Relaxed structures from a DFT study of interstitial H near the interface of amorphous HfO2 on amorphous Al2O3

They can include metastable forms and reference structures, such as a clean host or a free molecule. Learned potentials proposed many of the starting structures, and made any amorphous part.

A periodic cell (Al52HHf40O158, charge +1), relaxed in r2SCAN:
251
Lattice="11 0 0 0 11 0 0 0 23.3476" pbc="T T T"
O 0.687 4.473 0.089
Hf 0.014 6.525 0.201
Hf 1.224 9.438 0.293
O 3.684 5.223 0.418
O 2.507 0.11 0.467
O 9.617 3.046 0.515
Hf 4.575 3.275 0.646
O 7.007 7.323 0.58
Hf 8.116 1.821 0.794
Hf 4.525 9.902 0.783
O 1.753 7.481 1.081
Hf 8.062 8.977 1.144
O 4.383 7.824 1.198
O 10.051 8.22 1.164
O 8.594 0.001 1.487
O 7.606 5.123 1.479
O 1.076 1.932 1.616
O 6.287 9.845 1.777
O 4.284 1.824 1.907
Hf 5.561 6.197 1.944
O 10.31 5.667 2.018
Hf 0.163 3.749 2.12
O 5.291 4.222 2.215
O 1.113 9.636 2.344
O 3.663 10.119 2.544
O 7.03 1.789 2.604
Hf 2.534 0.877 2.722
O 1.746 4.38 3.013
Hf 2.884 8.184 3.048
Hf 10.724 8.237 3.144
Hf 8.53 5.277 3.223
O 8.446 9.062 3.192
O 3.968 6.49 3.333
Hf 7.409 10.945 3.421
O 9.624 3.499 3.481
O 6.762 6.591 3.455
Hf 5.362 2.761 3.726
O 1.293 7.14 3.706
O 3.617 1.846 4.208
O 9.447 6.945 4.202
O 7.201 4.062 4.328
O 1.332 0.904 4.36
O 9.004 0.622 4.47
Hf 2.615 5.283 4.577
O 4.526 4.335 4.678
Hf 7.512 7.991 4.804
O 6.448 9.835 4.826
O 3.197 8.796 4.872
O 10.812 9.185 4.898
Hf 8.463 2.585 5.061
O 6.5 1.657 5.156
Hf 10.851 0.14 5.431
O 1.963 3.589 5.56
Hf 5.692 5.625 5.76
O 5.716 7.652 5.767
O 7.702 6.175 5.901
O 4.221 0.32 6.121
Hf 2.679 1.696 6.127
O 10.022 5.093 6.122
O 1.297 6.081 6.052
Hf 10.498 7.191 6.123
Hf 4.631 9.347 6.057
O 10.335 2.137 6.158
O 8.677 8.635 6.258
O 3.783 6.018 6.448
O 1.446 0.057 6.795
O 8.108 3.199 6.921
O 4.364 2.852 7.041
Hf 0.639 4.148 6.984
Hf 5.69 1.28 7.214
O 0.901 8.247 7.302
O 9.935 10.673 7.371
O 7.758 0.853 7.515
Hf 8.415 5.126 7.526
O 6.243 5.025 7.594
Hf 7.952 9.876 7.59
Hf 2.507 6.988 7.699
O 5.905 10.142 7.708
O 1.609 2.458 7.829
O 3.683 8.733 7.83
O 9.618 6.908 7.898
Hf 9.468 1.82 8.074
O 10.08 3.826 8.422
O 1.494 5.332 8.401
Hf 0.656 9.978 8.353
O 3.866 0.809 8.679
Hf 4.88 4.025 8.715
O 6.022 2.348 8.97
O 4.103 5.909 9.316
O 0.009 0.835 9.362
O 8.399 9.264 9.376
Hf 4.275 9.941 9.434
Hf 2.205 1.675 9.622
O 8.371 5.486 9.569
O 3.157 3.531 9.716
O 2.126 10.353 9.749
O 2.192 7.325 9.916
Hf 9.446 7.342 9.887
O 10.987 8.714 9.896
O 8.875 2.175 9.981
O 5.789 8.448 10.01
Hf 2.141 5.247 10.307
O 5.837 10.929 10.449
Hf 9.58 4.043 10.523
O 0.766 3.772 10.559
O 5.596 3.974 10.814
Hf 5.6 1.868 10.911
Hf 4.54 7.133 10.878
O 10.555 6.05 11.006
Hf 7.24 9.589 11.072
O 3.631 8.95 11.234
Hf 10.175 0.835 11.287
O 3.707 1.498 11.252
Hf 1.512 8.891 11.349
O 8.379 7.861 11.506
O 1.271 1.431 11.586
O 8.225 0.27 11.76
O 8.241 4.41 12.049
O 3.195 5.95 12.003
O 6.14 6.483 12.025
O 10.15 2.678 12.123
Al 6.511 4.741 12.063
O 10.958 10.1 12.091
Al 0.858 3.154 12.226
Al 2.728 1.188 12.725
O 6.46 2.056 12.723
Al 10.74 6.261 12.777
O 1.106 7.443 12.833
Al 7.481 7.308 12.982
O 6.822 9.068 13.004
O 0.629 4.755 13.097
O 2.111 10.426 13.192
Al 8.104 1.297 13.336
O 2.228 2.884 13.361
O 4.237 0.608 13.641
O 9.059 6.309 13.566
Al 2.725 6.589 13.624
O 9.8 0.692 13.682
O 6.572 4.572 13.85
Al 0.319 10.636 13.856
Al 8.36 4.501 13.967
O 3.531 8.167 13.998
Al 5.61 1.506 14.208
Al 3.558 9.983 14.243
O 8.612 2.769 14.305
O 7.008 0.436 14.541
O 4.353 5.838 14.485
Al 1.508 4.053 14.665
O 6.737 7.26 14.743
Al 6.821 9.672 14.675
O 0.846 1.158 14.879
Al 10.2 2.068 14.914
Al 4.883 7.498 15.024
Al 5.373 4.585 15.118
O 1.93 5.802 15.061
O 10.805 9.589 15.192
O 10.819 3.759 15.332
O 5.165 9.459 15.304
O 5.205 2.784 15.375
O 8.216 9.119 15.615
O 8.404 5.147 15.793
O 3.046 10.76 15.759
Al 8.198 7.237 15.878
Al 2.181 1.298 16.019
O 2.392 3.162 15.974
O 9.973 7.012 16.189
O 9.618 1.151 16.323
Al 9.329 10.348 16.33
Al 10.226 5.125 16.413
Al 0.046 8.388 16.463
O 4.319 7.301 16.698
Al 2.25 6.199 16.795
O 5.841 4.843 16.883
Al 4.352 10.256 16.966
Al 5.483 2.368 17.133
O 1.612 7.862 17.107
O 5.269 0.701 17.263
Al 7.628 4.603 17.332
O 0.712 5.426 17.329
O 7.229 2.792 17.37
O 7.37 7.105 17.492
Al 8.474 1.568 17.564
O 10.341 9.61 17.617
O 8.033 10.871 17.635
O 2.458 1.505 17.729
Al 2.502 3.348 17.757
Al 5.628 7.58 17.816
O 9.563 4.334 17.934
O 3.172 5.157 17.918
O 5.545 9.3 18.027
O 2.958 10.015 18.163
O 4.367 3.128 18.38
Al 4.888 4.946 18.439
Al 2.112 8.601 18.629
Al 6.934 10.103 18.728
O 1.136 3.473 18.928
Al 0.135 4.975 19
O 9.097 1.989 19.137
O 7.6 5.049 19.097
Al 2.654 0.444 19.206
O 5.387 6.537 19.2
Al 10.682 10.299 19.215
Al 7.973 6.87 19.295
O 0.825 0.571 19.514
O 9.68 6.844 19.542
Al 8.811 3.77 19.59
O 7.576 8.684 19.605
O 0.699 8.932 19.656
O 3.085 7.832 19.85
O 1.083 6.222 19.885
O 6.759 0.289 20.079
Al 0.97 2.234 20.176
O 5.343 4.37 20.248
O 2.716 1.901 20.281
Al 3.964 3.105 20.291
Al 10.99 7.516 20.435
O 9.453 10.695 20.4
Al 8.277 1.196 20.54
O 10.256 4.185 20.531
O 3.773 10.553 20.49
Al 2.667 6.243 20.658
O 7.883 2.99 20.936
O 2.943 4.466 20.962
Al 5.669 5.991 21
Al 5.275 0.26 21.121
O 5.142 2.094 21.143
Al 3.95 8.803 21.078
O 7.267 6.822 21.218
Al 7.209 8.6 21.327
Al 6.336 3.36 21.567
O 5.606 9.251 21.584
O 4.269 6.864 21.693
O 0.451 2.359 21.89
O 0.048 8.079 22.144
Al 9.554 10.565 22.151
O 8.459 0.945 22.323
Al 10.304 3.815 22.335
O 1.887 6.269 22.308
O 6.248 4.938 22.468
O 8.377 9.265 22.477
Al 2.346 4.503 22.685
O 9.406 5.531 22.681
O 3.059 8.879 22.688
O 5.374 0.302 22.921
O 0.089 10.904 22.91
O 2.804 2.808 23.091
Al 7.698 5.825 23.128
H 5.735 1.187 23.188
Al 1.435 1.516 23.224
O 6.391 2.572 23.306
Al 3.237 7.024 23.311

A periodic cell (Al52HHf40O158, charge +1), relaxed in r2SCAN:
251
Lattice="11 0 0 0 11 0 0 0 23.3476" pbc="T T T"
Al 3.397 7.108 0.073
O 0.746 4.505 0.17
Hf 0.084 6.542 0.293
Hf 4.697 2.194 0.387
O 7.173 7.458 0.372
Hf 1.252 9.451 0.35
O 9.642 3.129 0.516
O 2.438 0.141 0.592
H 6.186 7.528 0.624
O 3.712 5.392 0.654
Hf 8.174 1.864 0.776
Hf 4.563 9.925 1.012
Hf 8.187 9.149 1.061
O 1.819 7.592 1.227
O 4.731 7.743 1.167
O 10.072 8.269 1.168
O 8.718 0.04 1.472
O 7.382 5.15 1.596
O 0.982 1.926 1.703
O 6.394 9.876 1.788
O 5.07 3.597 1.888
O 4.445 1.088 2.025
O 10.154 5.642 2.033
Hf 0.04 3.768 2.156
Hf 5.048 5.588 2.229
O 0.965 9.741 2.44
O 7.052 1.753 2.573
O 3.497 9.919 2.713
Hf 2.404 0.757 2.761
O 1.602 4.447 3.044
Hf 10.476 8.406 3.204
O 8.404 9.082 3.191
Hf 8.375 5.282 3.325
O 3.594 6.527 3.324
Hf 2.564 8.209 3.274
O 9.497 3.497 3.525
Hf 7.339 10.934 3.458
Hf 5.321 2.6 3.638
O 6.489 6.456 3.56
O 0.924 7.206 3.851
O 3.488 1.929 4.122
O 4.545 4.489 4.21
O 9.29 6.981 4.174
O 7.038 3.941 4.341
O 8.983 0.581 4.476
O 1.31 0.845 4.454
Hf 2.504 5.229 4.607
Hf 7.373 7.938 4.747
O 6.266 9.74 4.707
O 10.683 9.215 5.023
O 6.491 1.476 5.071
Hf 8.404 2.523 5.059
O 3.017 8.581 5.156
Hf 10.781 0.157 5.515
O 1.894 3.547 5.56
Hf 5.684 5.553 5.67
O 7.69 6.058 5.773
O 5.661 7.575 5.873
O 4.168 0.293 6.035
Hf 2.629 1.664 6.104
O 10.036 5.111 6.11
O 1.304 6.07 6.087
Hf 10.526 7.201 6.076
Hf 4.588 9.306 6.062
O 10.281 2.118 6.185
O 8.488 8.626 6.225
O 3.774 5.788 6.457
O 1.409 0.056 6.851
O 4.409 2.881 6.867
O 8.072 3.197 6.899
Hf 0.619 4.151 7.027
Hf 5.639 1.251 7.185
O 0.899 8.224 7.326
O 9.886 10.646 7.418
O 7.708 0.844 7.484
Hf 8.409 5.137 7.494
O 6.268 5.047 7.561
Hf 7.91 9.854 7.605
Hf 2.542 6.976 7.677
O 5.858 10.132 7.662
O 1.617 2.467 7.818
O 9.578 6.954 7.845
O 3.694 8.71 7.887
Hf 9.398 1.818 8.099
O 10.051 3.821 8.412
O 1.478 5.356 8.415
Hf 0.634 9.956 8.381
O 3.848 0.824 8.597
Hf 4.854 4.061 8.611
O 5.963 2.377 8.9
O 4.099 5.927 9.283
O 10.981 0.856 9.365
O 8.394 9.26 9.386
Hf 4.271 9.971 9.44
O 8.375 5.504 9.54
Hf 2.193 1.68 9.611
O 3.173 3.534 9.679
O 2.118 10.38 9.746
O 2.209 7.33 9.924
Hf 9.429 7.346 9.869
O 10.986 8.706 9.925
O 8.821 2.202 9.988
O 5.782 8.486 10.01
Hf 2.161 5.253 10.307
O 5.873 10.98 10.379
O 0.776 3.786 10.545
Hf 9.571 4.068 10.526
O 5.613 4.009 10.764
Hf 5.602 1.92 10.869
Hf 4.531 7.157 10.856
O 10.533 6.056 11.004
Hf 7.239 9.617 11.074
O 3.717 1.482 11.216
O 3.631 8.979 11.228
Hf 10.181 0.849 11.3
Hf 1.517 8.903 11.369
O 8.37 7.878 11.494
O 1.281 1.454 11.583
O 8.236 0.286 11.766
O 8.236 4.443 12.039
Al 6.502 4.765 12.048
O 3.208 5.968 11.999
O 6.13 6.509 12.013
O 10.156 2.707 12.105
O 10.971 10.125 12.099
Al 0.868 3.18 12.221
Al 2.741 1.21 12.716
O 6.458 2.087 12.692
Al 10.741 6.278 12.772
O 1.11 7.457 12.826
Al 7.476 7.332 12.974
O 6.82 9.098 12.998
O 0.643 4.778 13.09
O 2.123 10.45 13.197
Al 8.113 1.335 13.33
O 2.25 2.916 13.346
O 4.242 0.641 13.636
O 9.062 6.336 13.557
Al 2.743 6.606 13.63
O 9.819 0.735 13.672
O 6.567 4.593 13.841
Al 0.335 10.67 13.868
Al 8.357 4.544 13.971
O 3.537 8.197 13.989
Al 5.615 1.546 14.19
O 8.627 2.81 14.291
Al 3.571 10.016 14.256
O 7.013 0.477 14.524
O 4.359 5.865 14.475
Al 1.525 4.084 14.673
O 6.746 7.294 14.733
Al 6.828 9.712 14.669
O 0.87 1.199 14.868
Al 10.221 2.116 14.905
Al 4.891 7.531 15.015
Al 5.373 4.608 15.122
O 1.937 5.837 15.072
O 10.828 9.625 15.201
O 10.834 3.806 15.338
O 5.173 9.496 15.297
O 5.214 2.8 15.386
O 8.228 9.167 15.605
O 8.417 5.195 15.787
O 3.06 10.797 15.777
Al 8.212 7.285 15.871
Al 2.186 1.333 16.038
O 2.397 3.189 15.987
O 9.987 7.064 16.197
O 9.658 1.202 16.312
Al 9.329 10.402 16.339
Al 10.247 5.174 16.434
Al 0.067 8.438 16.491
O 4.308 7.341 16.68
Al 2.27 6.247 16.812
O 5.842 4.888 16.871
Al 4.349 10.286 16.994
Al 5.502 2.388 17.155
O 1.629 7.911 17.16
O 5.296 0.715 17.323
Al 7.627 4.661 17.323
O 7.245 2.845 17.356
O 0.723 5.495 17.366
Al 8.519 1.653 17.547
O 7.373 7.158 17.476
O 10.355 9.677 17.619
O 8.021 10.974 17.59
O 2.466 1.537 17.751
Al 2.519 3.379 17.782
Al 5.624 7.608 17.803
O 9.58 4.378 17.932
O 3.183 5.165 17.898
O 5.544 9.325 18.028
O 2.975 10.052 18.209
O 4.396 3.149 18.406
Al 4.891 4.968 18.441
Al 2.134 8.637 18.699
Al 6.896 10.238 18.684
O 1.161 3.54 18.974
Al 0.151 5.056 19.046
O 9.147 2.057 19.116
O 7.614 5.13 19.067
O 5.314 6.571 19.164
Al 8.048 6.974 19.25
Al 10.711 10.361 19.21
Al 2.694 0.491 19.251
O 9.77 6.855 19.511
O 7.716 8.87 19.489
O 0.87 0.612 19.565
Al 8.812 3.838 19.574
O 0.687 8.973 19.683
O 1.137 6.226 20.014
O 3.063 7.9 19.977
O 6.723 0.413 20.087
Al 1.004 2.286 20.209
O 2.755 1.971 20.297
O 5.345 4.418 20.255
Al 3.976 3.193 20.386
O 9.477 10.806 20.359
Al 8.276 1.284 20.505
Al 0.036 7.543 20.483
O 10.24 4.242 20.561
O 3.784 10.617 20.557
O 7.82 3.027 20.831
Al 2.713 6.286 20.825
Al 5.756 6.085 20.939
O 7.295 6.991 20.964
Al 5.303 0.269 21.238
O 2.997 4.501 21.171
Al 7.309 8.725 21.2
Al 4.007 8.861 21.157
O 5.067 2.213 21.424
O 5.703 9.347 21.51
Al 6.378 3.489 21.62
O 4.35 6.921 21.73
O 0.473 2.414 21.925
Al 9.628 10.686 22.089
O 0.141 8.084 22.208
O 8.537 1.047 22.294
Al 10.374 3.892 22.348
O 6.435 5.102 22.351
O 8.473 9.371 22.396
O 1.984 6.33 22.486
O 9.446 5.6 22.761
O 3.164 8.939 22.825
Al 2.508 4.534 22.937
O 0.145 10.948 22.905
O 5.193 0.318 23.03
Al 1.34 1.525 23.299
O 6.619 2.723 23.277
O 2.822 2.761 23.26
Al 7.744 5.763 23.31

A periodic cell (Al52HHf40O158, charge -2, net moment 1 μB), relaxed in r2SCAN:
251
Lattice="11 0 0 0 11 0 0 0 23.3476" pbc="T T T"
Al 7.782 5.692 0.001
O 0.791 4.516 0.148
Al 3.32 7.187 0.065
Hf 0.056 6.559 0.252
Hf 4.886 2.216 0.416
Hf 1.146 9.544 0.351
O 2.342 0.182 0.474
O 9.681 3.079 0.561
O 3.797 5.476 0.569
O 7.073 7.209 0.626
Hf 8.095 1.858 0.882
Hf 4.476 10.013 1.045
O 10.001 8.203 1.141
Hf 8.003 8.912 1.114
O 1.709 7.633 1.192
H 6.303 1.263 1.378
O 4.391 7.819 1.402
O 8.48 10.954 1.457
O 7.5 4.957 1.611
O 1.026 2 1.674
O 4.212 1.099 1.943
Hf 5.4 5.777 1.888
O 6.249 9.728 1.861
O 5.147 3.698 1.969
O 10.202 5.647 2.001
Hf 0.091 3.801 2.171
O 0.718 9.985 2.308
Hf 2.289 0.717 2.745
O 3.272 9.877 2.652
O 7.585 1.972 2.984
O 1.699 4.455 3.036
Hf 2.902 7.923 3.122
Hf 10.621 8.418 3.13
O 8.417 9.002 3.169
Hf 8.482 5.291 3.355
O 3.969 6.222 3.406
Hf 7.336 10.945 3.367
O 6.639 6.474 3.507
Hf 5.349 2.456 3.621
O 9.671 3.582 3.631
O 1.127 7.272 3.716
O 3.481 1.764 4.131
O 9.459 6.976 4.188
O 7.141 4.05 4.397
O 1.226 0.861 4.452
O 4.577 4.101 4.629
Hf 2.71 4.999 4.626
O 8.926 0.481 4.654
Hf 7.506 7.943 4.776
O 6.468 9.763 4.907
Hf 8.428 2.502 4.985
O 3.271 8.461 4.999
O 10.783 9.166 5
O 6.442 1.671 5.311
Hf 10.749 0.103 5.508
O 1.863 3.434 5.541
Hf 5.82 5.485 5.564
O 7.819 6.061 5.761
O 5.753 7.511 5.852
O 1.469 6.037 6.022
O 4.173 0.212 6.115
Hf 2.621 1.565 6.067
O 10.142 5.107 6.121
Hf 10.622 7.174 6.057
Hf 4.698 9.255 6.051
O 10.348 2.095 6.205
O 8.645 8.563 6.273
O 3.912 5.583 6.655
O 1.434 10.987 6.843
O 4.233 2.748 6.924
O 8.195 3.179 6.901
Hf 0.662 4.099 7.011
Hf 5.644 1.252 7.197
O 0.981 8.191 7.323
O 9.904 10.642 7.442
O 6.354 4.965 7.474
Hf 8.48 5.105 7.472
Hf 7.923 9.858 7.542
O 7.705 0.846 7.627
Hf 2.614 6.921 7.666
O 5.879 10.111 7.728
O 1.622 2.415 7.848
O 9.692 6.895 7.862
O 3.748 8.658 7.872
Hf 9.419 1.826 8.065
Hf 4.72 4.142 8.333
O 10.109 3.831 8.438
O 1.527 5.319 8.402
Hf 0.656 9.925 8.359
O 3.892 0.811 8.73
O 5.919 2.523 8.832
O 4.098 5.951 9.279
O 8.359 9.213 9.326
O 0.024 0.827 9.381
Hf 4.311 9.94 9.435
O 8.38 5.493 9.533
Hf 2.209 1.663 9.623
O 3.229 3.523 9.678
O 2.132 10.329 9.748
Hf 9.428 7.338 9.839
O 2.186 7.305 9.94
O 10.978 8.696 9.916
O 8.881 2.206 9.998
O 5.8 8.47 10.038
Hf 2.199 5.229 10.295
O 5.866 0.006 10.429
Hf 9.585 4.071 10.515
O 0.804 3.788 10.566
Hf 5.504 2.026 10.764
O 5.563 4.052 10.879
Hf 4.559 7.13 10.872
O 10.526 6.059 11.008
Hf 7.253 9.643 11.041
O 3.643 8.939 11.237
Hf 10.206 0.858 11.276
O 3.676 1.515 11.271
Hf 1.523 8.881 11.331
O 8.391 7.9 11.49
O 1.263 1.454 11.62
O 8.281 0.27 11.748
O 3.21 5.964 12.01
O 6.154 6.526 12.045
O 10.157 2.714 12.125
O 8.26 4.468 12.057
Al 6.524 4.779 12.078
O 10.977 10.113 12.092
Al 0.862 3.188 12.236
O 6.454 2.062 12.617
Al 2.721 1.217 12.745
Al 10.738 6.289 12.762
O 1.112 7.456 12.84
Al 7.497 7.367 12.961
O 6.83 9.12 12.983
O 0.627 4.788 13.109
O 2.12 10.45 13.207
Al 8.107 1.341 13.279
O 2.238 2.934 13.366
O 9.07 6.366 13.576
Al 2.725 6.618 13.62
O 4.219 0.655 13.671
O 9.806 0.723 13.684
Al 0.326 10.661 13.849
O 6.589 4.598 13.864
Al 8.376 4.547 13.964
O 3.529 8.198 13.995
Al 5.619 1.568 14.125
O 8.618 2.808 14.28
Al 3.563 10.019 14.255
O 7.008 0.497 14.497
O 4.363 5.869 14.471
Al 6.822 9.737 14.647
Al 1.518 4.09 14.677
O 6.745 7.305 14.723
O 0.866 1.199 14.858
Al 10.208 2.108 14.889
Al 4.893 7.536 15
Al 5.373 4.612 15.111
O 1.943 5.84 15.073
O 10.825 9.631 15.206
O 10.828 3.8 15.338
O 5.17 9.503 15.281
O 5.216 2.808 15.351
O 8.225 9.178 15.58
O 8.428 5.192 15.785
O 3.031 10.778 15.778
Al 8.206 7.296 15.853
Al 2.178 1.33 16.031
O 2.397 3.188 15.986
O 9.975 7.075 16.207
O 9.66 1.208 16.311
Al 9.326 10.411 16.322
Al 10.244 5.172 16.43
Al 0.049 8.452 16.505
O 4.299 7.352 16.665
Al 2.269 6.257 16.808
O 5.842 4.882 16.858
Al 4.323 10.296 16.991
Al 5.496 2.394 17.121
O 1.615 7.918 17.154
O 5.266 0.728 17.28
O 7.244 2.832 17.33
Al 7.623 4.636 17.3
O 0.719 5.503 17.35
O 7.352 7.171 17.449
Al 8.514 1.641 17.544
O 10.336 9.701 17.627
O 7.993 10.97 17.55
O 2.456 1.536 17.741
Al 2.537 3.374 17.78
Al 5.611 7.625 17.791
O 9.598 4.34 17.916
O 3.188 5.17 17.88
O 5.526 9.342 18.012
O 2.94 10.066 18.198
O 4.404 3.157 18.383
Al 4.894 4.974 18.437
Al 2.098 8.657 18.695
Al 6.89 10.239 18.672
O 1.169 3.542 18.944
Al 0.156 5.046 19.031
O 7.626 5.117 19.024
O 9.152 2.017 19.109
O 5.305 6.586 19.145
Al 8.031 6.956 19.217
Al 2.656 0.508 19.252
Al 10.662 10.374 19.253
O 9.759 6.798 19.446
O 7.715 8.859 19.446
Al 8.838 3.818 19.55
O 0.83 0.635 19.568
O 0.644 8.968 19.666
O 6.695 0.435 20.035
O 1.132 6.23 19.977
O 3.039 7.923 19.954
Al 0.976 2.32 20.217
O 5.338 4.452 20.238
O 2.739 2.006 20.275
Al 3.971 3.213 20.413
Al 10.993 7.517 20.442
O 9.394 10.765 20.386
Al 8.247 1.286 20.523
O 3.736 10.652 20.523
O 10.281 4.16 20.55
O 7.802 3.04 20.756
Al 2.698 6.318 20.813
O 7.279 6.988 20.918
Al 5.725 6.124 20.955
O 2.997 4.542 21.144
Al 7.257 8.716 21.149
Al 5.271 0.288 21.197
Al 3.963 8.897 21.151
O 5.102 2.242 21.394
O 5.666 9.367 21.376
Al 6.396 3.542 21.575
O 4.334 6.98 21.713
O 0.526 2.404 21.952
O 0.011 8.002 22.136
Al 9.43 10.619 22.147
O 8.437 1.047 22.304
O 6.415 5.149 22.348
Al 10.383 3.851 22.403
O 8.303 9.29 22.439
O 1.978 6.367 22.461
O 9.442 5.508 22.722
O 3.148 8.973 22.802
O 10.97 10.819 22.839
Al 2.565 4.581 22.94
O 5.098 0.305 22.959
O 2.945 2.839 23.248
O 6.723 2.869 23.196
Al 1.51 1.701 23.311
